Relaxed surfaces of TiNbC2 (R-3m)

Miller indices refer to the conventional cell with roughly a = 3.1 Å, c = 15.3 Å. A slab's termination, or an adsorbate's site, needn't be the most stable one. Unless it was free, the lattice is the bulk crystal's, which may come from another functional.

A (10-14) slab (8 C, 4 Nb and 4 Ti atoms), relaxed in r2SCAN:
16
Lattice="3.1197 0 0 0 6.2287 0 0 0 21.4248" pbc="T T F"
C 0 3.133 7.372
C 0 6.216 7.394
Nb 1.56 1.548 7.518
Ti 1.56 4.682 7.517
C 1.56 1.531 9.58
Nb 0 3.137 9.647
C 1.56 4.71 9.562
Ti 0 6.217 9.648
C 0 0.032 11.845
Ti 1.56 1.575 11.777
Nb 1.56 4.655 11.778
C 0 3.081 11.863
Nb 0 0.014 13.907
Ti 0 3.109 13.907
C 1.56 1.575 14.031
C 1.56 4.659 14.053

A (10-14) slab with H added as an adsorbate (16 C, 1 H, 8 Nb and 8 Ti atoms), relaxed in r2SCAN with the first 16 atoms held:
33
Lattice="-6.2394 0 0 -3.1197 -6.2287 0 0 0 21.4248" pbc="T T F"
C -6.239 -3.096 6.122
C -3.12 -3.096 6.122
C -6.239 -0.013 6.144
C -3.12 -0.013 6.144
Nb -7.799 -4.68 6.268
Nb -4.68 -4.68 6.268
Ti -4.68 -1.547 6.267
Ti -1.56 -1.547 6.267
C -7.799 -4.698 8.33
C -4.68 -4.698 8.33
C -4.68 -1.519 8.312
C -1.56 -1.519 8.312
Nb -6.239 -3.092 8.397
Nb -3.12 -3.092 8.397
Ti -6.239 -0.012 8.398
Ti -3.12 -0.012 8.398
Ti -7.799 -4.653 10.507
Ti -4.68 -4.661 10.503
Nb -4.68 -1.568 10.52
Nb -1.56 -1.583 10.522
C -6.241 -6.194 10.584
C -3.118 -6.194 10.584
C -6.24 -3.146 10.604
C -3.119 -3.146 10.604
Nb -9.336 -6.185 12.634
Nb -6.263 -6.185 12.634
Ti -6.2 -3.136 12.629
Ti -3.159 -3.136 12.629
C -7.799 -4.66 12.788
C -4.679 -4.626 12.761
C -4.68 -1.56 12.793
C -1.56 -1.543 12.903
H -1.561 -2.125 13.868

A (10-14) slab with OH added as an adsorbate (16 C, 1 H, 8 Nb, 1 O and 8 Ti atoms), relaxed in r2SCAN with the first 16 atoms held:
34
Lattice="-6.2394 0 0 -3.1197 -6.2287 0 0 0 21.4248" pbc="T T F"
C -6.239 -3.096 6.122
C -3.12 -3.096 6.122
C -6.239 -0.013 6.144
C -3.12 -0.013 6.144
Nb -7.799 -4.68 6.268
Nb -4.68 -4.68 6.268
Ti -4.68 -1.547 6.267
Ti -1.56 -1.547 6.267
C -7.799 -4.698 8.33
C -4.68 -4.698 8.33
C -4.68 -1.519 8.312
C -1.56 -1.519 8.312
Nb -6.239 -3.092 8.397
Nb -3.12 -3.092 8.397
Ti -6.239 -0.012 8.398
Ti -3.12 -0.012 8.398
Ti -7.819 -4.678 10.541
Ti -4.654 -4.681 10.544
Nb -4.701 -1.544 10.542
Nb -1.539 -1.544 10.544
C -6.238 -6.193 10.591
C -3.119 -6.205 10.581
C -6.238 -3.135 10.603
C -3.12 -3.149 10.605
Ti -6.243 -3.131 12.648
Ti -3.117 -3.115 12.648
Nb -6.24 -6.212 12.657
C -7.787 -4.643 12.763
C -4.688 -4.646 12.781
C -4.674 -1.576 12.798
C -1.574 -1.587 12.783
Nb -9.355 -6.224 12.996
O -3.133 -6.192 14.93
H -3.625 -5.595 15.496

A (10-14) slab with OH added as an adsorbate (16 C, 1 H, 8 Nb, 1 O and 8 Ti atoms), relaxed in r2SCAN with the first 16 atoms held:
34
Lattice="-6.2394 0 0 -3.1197 -6.2287 0 0 0 21.4248" pbc="T T F"
C -6.239 -3.096 6.122
C -3.12 -3.096 6.122
C -6.239 -0.013 6.144
C -3.12 -0.013 6.144
Nb -7.799 -4.68 6.268
Nb -4.68 -4.68 6.268
Ti -4.68 -1.547 6.267
Ti -1.56 -1.547 6.267
C -7.799 -4.698 8.33
C -4.68 -4.698 8.33
C -4.68 -1.519 8.312
C -1.56 -1.519 8.312
Nb -6.239 -3.092 8.397
Nb -3.12 -3.092 8.397
Ti -6.239 -0.012 8.398
Ti -3.12 -0.012 8.398
Ti -7.811 -4.641 10.536
Ti -4.665 -4.638 10.538
Nb -4.665 -1.583 10.545
Nb -1.575 -1.582 10.542
C -6.238 -6.198 10.585
C -3.12 -6.191 10.587
C -6.239 -3.143 10.615
C -3.12 -3.135 10.604
Nb -6.24 -6.19 12.653
Nb -3.117 -6.21 12.653
Ti -6.243 -3.11 12.664
C -7.783 -4.658 12.773
C -4.693 -4.654 12.79
C -4.7 -1.536 12.789
C -1.547 -1.544 12.796
Ti -3.119 -3.104 13.024
O -3.125 -3.108 14.866
H -3.743 -3.568 15.436
